Relaxed crystal structures

TiRu2O7 (P42/mmc), relaxed in r2SCAN+rVV10:
{"group": "P4_2/mmc", "cell": {"a": 3.76, "c": 17.185}, "sites": [["Ti", "2e", 0, 0, 0.25], ["Ru", "4i", 0, 0.5, 0.1067], ["O", "2c", 0, 0.5, 0], ["O", "4g", 0, 0, 0.1342], ["O", "4h", 0.5, 0.5, 0.1079], ["O", "4i", 0, 0.5, 0.2247]]}

TiRu2O7 (C2/c), relaxed in r2SCAN+rVV10:
{"group": "C2/c", "cell": {"a": 16.894, "b": 4.673, "c": 5.295, "beta": 91.61}, "sites": [["Ti", "4d", 0.25, 0.25, 0.5], ["Ru", "8f", 0.4011, 0.2563, 0.2067], ["O", "8f", 0.2901, 0.5777, 0.6984], ["O", "8f", 0.3556, 0.0732, 0.5141], ["O", "8f", 0.4293, 0.5636, 0.4126], ["O", "4e", 0, 0.579, 0.25]]}

TiRu2O7 (Pnna), relaxed in r2SCAN+rVV10:
{"group": "Pnna", "cell": {"a": 5.438, "b": 16.971, "c": 4.537}, "sites": [["Ti", "4d", 0.5634, 0.25, 0.25], ["Ru", "8e", 0.2436, 0.4014, 0.255], ["O", "8e", 0.7655, 0.2962, 0.5295], ["O", "8e", 0.5174, 0.3501, 0.0327], ["O", "8e", 0.4786, 0.4334, 0.5245], ["O", "4c", 0.25, 0, 0.4424]]}

TiRu2O7 (P21/c), relaxed in r2SCAN+rVV10:
{"group": "P2_1/c", "cell": {"a": 33.751, "b": 4.669, "c": 5.295, "beta": 91.72}, "sites": [["Ti", "4e", 0.0369, -0.0029, 0.8566], ["Ti", "4e", 0.1099, 0.0028, 0.5665], ["Ru", "4e", 0.186, 0.006, 0.2791], ["Ru", "4e", 0.285, 0.0053, 0.3708], ["Ru", "4e", 0.3623, 0.9943, 0.0586], ["Ru", "4e", 0.4614, 0.9942, 0.1561], ["O", "4e", 0.0152, 0.6833, 0.6504], ["O", "4e", 0.0582, 0.3183, 0.0622], ["O", "4e", 0.0888, 0.6805, 0.3646], ["O", "4e", 0.1305, 0.3254, 0.769], ["O", "4e", 0.163, 0.8217, 0.5846], ["O", "4e", 0.2002, 0.3128, 0.4855], ["O", "4e", 0.2355, 0.8298, 0.3224], ["O", "4e", 0.2712, 0.3173, 0.1654], ["O", "4e", 0.3064, 0.8317, 0.0542], ["O", "4e", 0.3409, 0.1683, 0.3749], ["O", "4e", 0.3762, 0.6823, 0.2636], ["O", "4e", 0.4118, 0.1677, 0.1074], ["O", "4e", 0.4475, 0.6824, 0.9511], ["O", "4e", 0.4828, 0.1683, 0.8396]]}

TiRu2O7 (P21/c), relaxed in r2SCAN+rVV10:
{"group": "P2_1/n", "cell": {"a": 17.145, "b": 4.685, "c": 5.326, "beta": 92.06}, "sites": [["Ru", "4e", 0.248, 0.2585, 0.5052], ["Ru", "4e", 0.3984, 0.2643, 0.2013], ["Ti", "4e", 0.4059, 0.7642, 0.6945], ["O", "4e", 0.2899, 0.5786, 0.701], ["O", "4e", 0.2882, 0.4314, 0.1989], ["O", "4e", 0.3516, 0.0798, 0.5156], ["O", "4e", 0.3513, 0.941, 0.0142], ["O", "4e", 0.4253, 0.5646, 0.4135], ["O", "4e", 0.4249, 0.4521, 0.921], ["O", "4e", 0.4955, 0.0955, 0.2491]]}

TiRu2O7 (Pnma), relaxed in r2SCAN+rVV10:
{"group": "Pnma", "cell": {"a": 5.33, "b": 16.992, "c": 4.645}, "sites": [["Ti", "4a", 0, 0, 0], ["Ru", "8d", 0.6966, 0.1507, 0.0055], ["O", "8d", 0.2, 0.0406, 0.3225], ["O", "8d", 0.0015, 0.1045, 0.816], ["O", "8d", 0.9082, 0.1795, 0.3043], ["O", "4c", 0.7159, 0.25, 0.8232]]}

TiSb2O7 (Pnma), no spin, relaxed in r2SCAN+rVV10:
{"group": "Pnma", "cell": {"a": 5.415, "b": 17.385, "c": 4.736}, "sites": [["Ti", "4a", 0, 0, 0], ["Sb", "8d", 0.6891, 0.1505, 0.0063], ["O", "8d", 0.1989, 0.0384, 0.3315], ["O", "8d", -0.0022, 0.1035, 0.8238], ["O", "8d", 0.8754, 0.1738, 0.3381], ["O", "4c", 0.7344, 0.25, 0.8334]]}

TiRu2O7 (C2221), relaxed in r2SCAN+rVV10:
{"group": "C222_1", "cell": {"a": 20.05, "b": 4.662, "c": 4.456}, "sites": [["Ru", "4a", 0.1342, 0, 0], ["Ti", "4a", 0.2855, 0, 0], ["Ru", "4a", 0.4367, 0, 0], ["O", "4b", 0, 0.3279, 0.25], ["O", "8c", 0.1417, 0.3221, 0.2797], ["O", "8c", 0.2874, 0.3224, 0.2871], ["O", "8c", 0.4278, 0.3101, 0.2666]]}

TiRu2O7 (P21212), relaxed in r2SCAN+rVV10:
{"group": "P2_12_12", "cell": {"a": 4.64, "b": 4.447, "c": 40.311}, "sites": [["Ti", "2a", 0, 0, 0.9812], ["Ti", "2a", 0, 0, 0.0548], ["Ti", "2a", 0, 0, 0.9076], ["Ti", "2a", 0, 0, 0.1282], ["Ru", "2a", 0, 0, 0.832], ["Ru", "2a", 0, 0, 0.2035], ["Ru", "2b", 0, 0.5, 0.2664], ["Ru", "2b", 0, 0.5, 0.6971], ["Ru", "2b", 0, 0.5, 0.3439], ["Ru", "2b", 0, 0.5, 0.6197], ["Ru", "2a", 0, 0, 0.5569], ["Ru", "2a", 0, 0, 0.4795], ["O", "4c", 0.8148, 0.2073, 0.0183], ["O", "4c", 0.3153, 0.2923, 0.0553], ["O", "4c", 0.8168, 0.209, 0.0918], ["O", "4c", 0.3208, 0.2881, 0.1289], ["O", "4c", 0.8221, 0.2195, 0.1645], ["O", "4c", 0.3101, 0.2676, 0.199], ["O", "4c", 0.8265, 0.2497, 0.2352], ["O", "4c", 0.31, 0.2344, 0.2717], ["O", "4c", 0.8269, 0.2805, 0.3058], ["O", "4c", 0.3268, 0.2195, 0.341], ["O", "4c", 0.8098, 0.2659, 0.3751], ["O", "4c", 0.3265, 0.25, 0.4117], ["O", "4c", 0.8098, 0.234, 0.4483], ["O", "4c", 0.3267, 0.2807, 0.4824]]}

TiRu2O7 (P42/mnm), relaxed in r2SCAN+rVV10:
{"group": "P4_2/mnm", "cell": {"a": 4.579, "c": 20.765}, "sites": [["Ti", "4e", 0, 0, 0.2168], ["Ru", "4e", 0, 0, 0.0712], ["Ru", "4e", 0, 0, 0.3621], ["O", "4f", 0.18, 0.18, 0], ["O", "8j", 0.1958, 0.1958, 0.2857], ["O", "8j", 0.1988, 0.1988, 0.1448], ["O", "8j", 0.2083, 0.2083, 0.4222]]}

TiSb2O7 (P21/c), no spin, relaxed in r2SCAN+rVV10:
{"group": "P2_1/c", "cell": {"a": 34.485, "b": 4.736, "c": 5.428, "beta": 90.72}, "sites": [["Ti", "4e", 0.0355, -0.0072, 0.8482], ["Ti", "4e", 0.1067, 0.0133, 0.5787], ["Sb", "4e", 0.1827, 0.0054, 0.2579], ["Sb", "4e", 0.2811, 0.0072, 0.3608], ["Sb", "4e", 0.3614, 0.9928, 0.0518], ["Sb", "4e", 0.4598, 0.9927, 0.1545], ["O", "4e", 0.0147, 0.6858, 0.6453], ["O", "4e", 0.0563, 0.3167, 0.0625], ["O", "4e", 0.086, 0.68, 0.3524], ["O", "4e", 0.1266, 0.3271, 0.7629], ["O", "4e", 0.1583, 0.8204, 0.5618], ["O", "4e", 0.1957, 0.3337, 0.4487], ["O", "4e", 0.2319, 0.824, 0.3092], ["O", "4e", 0.2683, 0.3374, 0.1715], ["O", "4e", 0.3045, 0.8299, 0.054], ["O", "4e", 0.338, 0.17, 0.3586], ["O", "4e", 0.3742, 0.6625, 0.2411], ["O", "4e", 0.4106, 0.1744, 0.1032], ["O", "4e", 0.4471, 0.6625, 0.9653], ["O", "4e", 0.4832, 0.17, 0.8477]]}

TiSb2O7 (P21212), no spin, relaxed in r2SCAN+rVV10:
{"group": "P2_12_12", "cell": {"a": 4.703, "b": 4.594, "c": 41.035}, "sites": [["Ti", "2a", 0, 0, 0.9823], ["Ti", "2a", 0, 0, 0.0536], ["Ti", "2a", 0, 0, 0.9111], ["Ti", "2a", 0, 0, 0.1247], ["Sb", "2a", 0, 0, 0.8357], ["Sb", "2a", 0, 0, 0.2014], ["Sb", "2b", 0, 0.5, 0.2632], ["Sb", "2b", 0, 0.5, 0.7], ["Sb", "2b", 0, 0.5, 0.3431], ["Sb", "2b", 0, 0.5, 0.6201], ["Sb", "2a", 0, 0, 0.5584], ["Sb", "2a", 0, 0, 0.4785], ["O", "4c", 0.8094, 0.1996, 0.0178], ["O", "4c", 0.3099, 0.2999, 0.0535], ["O", "4c", 0.812, 0.2008, 0.0891], ["O", "4c", 0.3163, 0.2962, 0.1249], ["O", "4c", 0.8229, 0.2118, 0.1604], ["O", "4c", 0.318, 0.2617, 0.1958], ["O", "4c", 0.8156, 0.2495, 0.2324], ["O", "4c", 0.3216, 0.2407, 0.2686], ["O", "4c", 0.8306, 0.2834, 0.3038], ["O", "4c", 0.3306, 0.2166, 0.3392], ["O", "4c", 0.8216, 0.2594, 0.3744], ["O", "4c", 0.316, 0.25, 0.4108], ["O", "4c", 0.8216, 0.2406, 0.4471], ["O", "4c", 0.3306, 0.2834, 0.4823]]}

TiRu2O7 (P21212), relaxed in r2SCAN+rVV10:
{"group": "P2_12_12", "cell": {"a": 4.45, "b": 4.649, "c": 20.118}, "sites": [["Ti", "2a", 0, 0, 0.038], ["Ti", "2a", 0, 0, 0.8907], ["Ru", "2a", 0, 0, 0.189], ["Ru", "2a", 0, 0, 0.7399], ["Ru", "2b", 0, 0.5, 0.386], ["Ru", "2b", 0, 0.5, 0.541], ["O", "4c", 0.2094, 0.8175, 0.9636], ["O", "4c", 0.2121, 0.8209, 0.1109], ["O", "4c", 0.22, 0.3271, 0.4648], ["O", "4c", 0.2197, 0.8219, 0.8181], ["O", "4c", 0.2326, 0.8099, 0.2511], ["O", "4c", 0.2346, 0.3101, 0.6034], ["O", "4c", 0.2497, 0.827, 0.6765]]}
